Relaxed surfaces of CHgTi6B8 (R3m)

Miller indices refer to the conventional cell with roughly a = 3.0 Å, c = 60.1 Å. A slab's termination, or an adsorbate's site, needn't be the most stable one. Unless it was free, the lattice is the bulk crystal's, which may come from another functional.

A (0001) slab (8 B, 1 C, 1 Hg and 6 Ti atoms), relaxed in r2SCAN with the first 8 atoms held:
16
Lattice="3.0403 0 0 -1.5201 2.633 0 0 0 32.341" pbc="T T F"
Ti 1.52 0.878 12.881
B 0 0 14.509
B 0 1.755 14.471
Ti 1.52 0.878 16.172
C 0 1.755 17.363
Ti 0 0 18.554
B 1.52 0.878 20.22
B 0 1.755 20.252
Hg 0 0 7.369
Ti 1.52 0.878 9.739
B 0 0 11.271
B 0 1.755 11.256
Ti 0 0 21.844
B 1.52 0.878 23.459
B 0 1.755 23.466
Ti 0 0 24.986
